Relaxed structures: ScNi8P2

Films of ScNi8P2 with (001) faces were cut to different thicknesses. Each has the bulk's composition, and bare surfaces. Indices refer to the conventional cell of the ordered crystal (C2/m). The in-plane lattice was held at the bulk's, and all atoms relaxed.

ScNi8P2 (C2/m), relaxed in PBEsol:
{"group": "C2/m", "cell": {"a": 10.475, "b": 3.585, "c": 8.336, "beta": 126.22}, "sites": [["Ni", "4i", 0.0371, 0, 0.3826], ["Ni", "4i", 0.1589, 0.5, 0.6321], ["Ni", "4i", 0.1827, 0.5, 0.3505], ["Ni", "4i", 0.2426, 0, 0.8844], ["P", "4i", 0.0699, 0.5, 0.8062], ["Sc", "2a", 0, 0, 0]]}

ScNi8P2 (C2/m), relaxed in r2SCAN+rVV10:
{"group": "C2/m", "cell": {"a": 10.494, "b": 3.587, "c": 8.339, "beta": 126.37}, "sites": [["Ni", "4i", 0.037, 0, 0.3831], ["Ni", "4i", 0.1597, 0.5, 0.6328], ["Ni", "4i", 0.1825, 0.5, 0.3509], ["Ni", "4i", 0.2432, 0, 0.8846], ["P", "4i", 0.0699, 0.5, 0.8055], ["Sc", "2a", 0, 0, 0]]}

The (001) surface of ScNi8P2 (C2/m), 6.7 Å film, relaxed in r2SCAN:
11
Lattice="3.5992 0 0 -1.7996 5.2657 0 0 0 18.1449" pbc="T T F"
Ni 0 3.554 6.585
Ni 1.8 1.214 6.729
Ni 1.8 5.115 6.952
P 1.8 3.112 7.659
Ni 0 1.834 8.337
Sc 0 4.952 9.072
Ni 1.8 2.804 9.808
P 0 1.525 10.486
Ni 1.8 4.788 11.193
Ni 0 3.424 11.416
Ni 1.8 1.084 11.56

The (001) surface of ScNi8P2 (C2/m), 6.7 Å film, relaxed in PBEsol:
11
Lattice="3.5845 0 0 -1.7923 5.2376 0 0 0 18.1449" pbc="T T F"
Ni 0 3.519 6.575
Ni 1.792 1.221 6.719
Ni 1.792 5.09 6.948
P 1.792 3.103 7.671
Ni 0 1.82 8.334
Sc 0 4.925 9.072
Ni 1.792 2.793 9.811
P 0 1.51 10.473
Ni 1.792 4.76 11.197
Ni 0 3.392 11.426
Ni 1.792 1.094 11.57

The (001) surface of ScNi8P2 (C2/m), 6.7 Å film, relaxed in r2SCAN+rVV10:
11
Lattice="3.5872 0 0 -1.7936 5.247 0 0 0 18.1449" pbc="T T F"
Ni 0 3.53 6.578
Ni 1.794 1.219 6.723
Ni 1.794 5.101 6.947
P 1.794 3.108 7.665
Ni 0 1.824 8.337
Sc 0 4.934 9.072
Ni 1.794 2.797 9.808
P 0 1.513 10.48
Ni 1.794 4.767 11.198
Ni 0 3.402 11.422
Ni 1.794 1.091 11.567

The (001) surface of ScNi8P2 (C2/m), 13.4 Å film, relaxed in r2SCAN:
22
Lattice="3.5992 0 0 -1.7996 5.2657 0 0 0 24.8677" pbc="T T F"
Ni 0 3.568 6.585
Ni 1.8 1.205 6.731
Ni 1.8 5.108 6.966
P 1.8 3.108 7.663
Ni 0 1.822 8.299
Sc 0 4.88 9.131
Ni 1.8 2.793 9.806
P 0 1.378 10.389
Ni 1.8 4.759 11.429
Ni 0 3.182 11.531
Ni 1.8 1.195 11.646
Ni 1.8 3.128 13.222
Ni 0 1.141 13.337
Ni 0 4.831 13.439
P 0 2.946 14.479
Ni 1.8 1.531 15.061
Sc 1.8 4.709 15.736
Ni 0 2.501 16.569
P 1.8 1.215 17.204
Ni 0 4.481 17.902
Ni 1.8 3.118 18.136
Ni 0 0.755 18.283

The (001) surface of ScNi8P2 (C2/m), 13.4 Å film, relaxed in PBEsol:
22
Lattice="3.5845 0 0 -1.7923 5.2376 0 0 0 24.8677" pbc="T T F"
Ni 0 3.54 6.577
Ni 1.792 1.22 6.72
Ni 1.792 5.09 6.963
P 1.792 3.105 7.679
Ni 0 1.818 8.299
Sc 0 4.867 9.126
Ni 1.792 2.784 9.813
P 0 1.369 10.383
Ni 1.792 4.729 11.428
Ni 0 3.163 11.538
Ni 1.792 1.188 11.644
Ni 1.792 3.113 13.223
Ni 0 1.138 13.329
Ni 0 4.809 13.44
P 0 2.932 14.484
Ni 1.792 1.517 15.054
Sc 1.792 4.671 15.742
Ni 0 2.483 16.569
P 1.792 1.196 17.189
Ni 0 4.448 17.905
Ni 1.792 3.08 18.147
Ni 0 0.761 18.29

The (001) surface of ScNi8P2 (C2/m), 13.4 Å film, relaxed in r2SCAN+rVV10:
22
Lattice="3.5872 0 0 -1.7936 5.247 0 0 0 24.8677" pbc="T T F"
Ni 0 3.548 6.584
Ni 1.794 1.214 6.73
Ni 1.794 5.097 6.967
P 1.794 3.106 7.676
Ni 0 1.817 8.305
Sc 0 4.866 9.136
Ni 1.794 2.788 9.814
P 0 1.372 10.39
Ni 1.794 4.741 11.432
Ni 0 3.171 11.535
Ni 1.794 1.192 11.648
Ni 1.794 3.116 13.22
Ni 0 1.137 13.332
Ni 0 4.815 13.436
P 0 2.936 14.478
Ni 1.794 1.521 15.054
Sc 1.794 4.69 15.732
Ni 0 2.491 16.562
P 1.794 1.202 17.192
Ni 0 4.459 17.901
Ni 1.794 3.094 18.137
Ni 0 0.761 18.284

The (001) surface of ScNi8P2 (C2/m), 20.2 Å film, relaxed in r2SCAN:
33
Lattice="3.5992 0 0 -1.7996 5.2657 0 0 0 31.5906" pbc="T T F"
Ni 0 3.566 6.586
Ni 1.8 1.204 6.732
Ni 1.8 5.106 6.967
P 1.8 3.106 7.665
Ni 0 1.819 8.299
Sc 0 4.877 9.131
Ni 1.8 2.791 9.808
P 0 1.377 10.389
Ni 1.8 4.756 11.427
Ni 0 3.181 11.531
Ni 1.8 1.191 11.645
Ni 1.8 3.128 13.221
Ni 0 1.135 13.33
Ni 0 4.819 13.434
P 0 2.938 14.484
Ni 1.8 1.506 15.023
Sc 1.8 4.638 15.795
Ni 0 2.503 16.568
P 1.8 1.071 17.107
Ni 0 4.456 18.156
Ni 1.8 2.875 18.26
Ni 0 0.881 18.37
Ni 0 2.818 19.945
Ni 1.8 0.829 20.06
Ni 1.8 4.519 20.163
P 1.8 2.633 21.202
Ni 0 1.219 21.783
Sc 0 4.398 22.459
Ni 1.8 2.19 23.292
P 0 0.904 23.926
Ni 1.8 4.169 24.623
Ni 0 2.806 24.859
Ni 1.8 0.444 25.004

The (001) surface of ScNi8P2 (C2/m), 20.2 Å film, relaxed in PBEsol:
33
Lattice="3.5845 0 0 -1.7923 5.2376 0 0 0 31.5906" pbc="T T F"
Ni 0 3.538 6.579
Ni 1.792 1.22 6.721
Ni 1.792 5.089 6.964
P 1.792 3.104 7.68
Ni 0 1.816 8.299
Sc 0 4.867 9.126
Ni 1.792 2.784 9.815
P 0 1.371 10.384
Ni 1.792 4.731 11.426
Ni 0 3.165 11.539
Ni 1.792 1.188 11.645
Ni 1.792 3.118 13.223
Ni 0 1.137 13.323
Ni 0 4.802 13.438
P 0 2.929 14.492
Ni 1.792 1.503 15.019
Sc 1.792 4.613 15.795
Ni 0 2.485 16.572
P 1.792 1.059 17.099
Ni 0 4.424 18.153
Ni 1.792 2.851 18.267
Ni 0 0.87 18.367
Ni 0 2.8 19.946
Ni 1.792 0.823 20.052
Ni 1.792 4.495 20.164
P 1.792 2.617 21.206
Ni 0 1.204 21.775
Sc 0 4.359 22.465
Ni 1.792 2.172 23.291
P 0 0.884 23.91
Ni 1.792 4.137 24.627
Ni 0 2.768 24.869
Ni 1.792 0.451 25.012

The (001) surface of ScNi8P2 (C2/m), 20.2 Å film, relaxed in r2SCAN+rVV10:
33
Lattice="3.5872 0 0 -1.7936 5.247 0 0 0 31.5906" pbc="T T F"
Ni 0 3.542 6.591
Ni 1.794 1.211 6.737
Ni 1.794 5.092 6.974
P 1.794 3.102 7.684
Ni 0 1.812 8.311
Sc 0 4.862 9.142
Ni 1.794 2.784 9.821
P 0 1.37 10.396
Ni 1.794 4.737 11.436
Ni 0 3.169 11.541
Ni 1.794 1.188 11.654
Ni 1.794 3.117 13.224
Ni 0 1.131 13.332
Ni 0 4.804 13.438
P 0 2.929 14.489
Ni 1.794 1.5 15.022
Sc 1.794 4.621 15.795
Ni 0 2.495 16.569
P 1.794 1.066 17.102
Ni 0 4.439 18.153
Ni 1.794 2.864 18.258
Ni 0 0.879 18.366
Ni 0 2.807 19.936
Ni 1.794 0.827 20.049
Ni 1.794 4.505 20.154
P 1.794 2.625 21.195
Ni 0 1.211 21.769
Sc 0 4.381 22.448
Ni 1.794 2.183 23.279
P 0 0.893 23.907
Ni 1.794 4.15 24.617
Ni 0 2.785 24.854
Ni 1.794 0.453 25
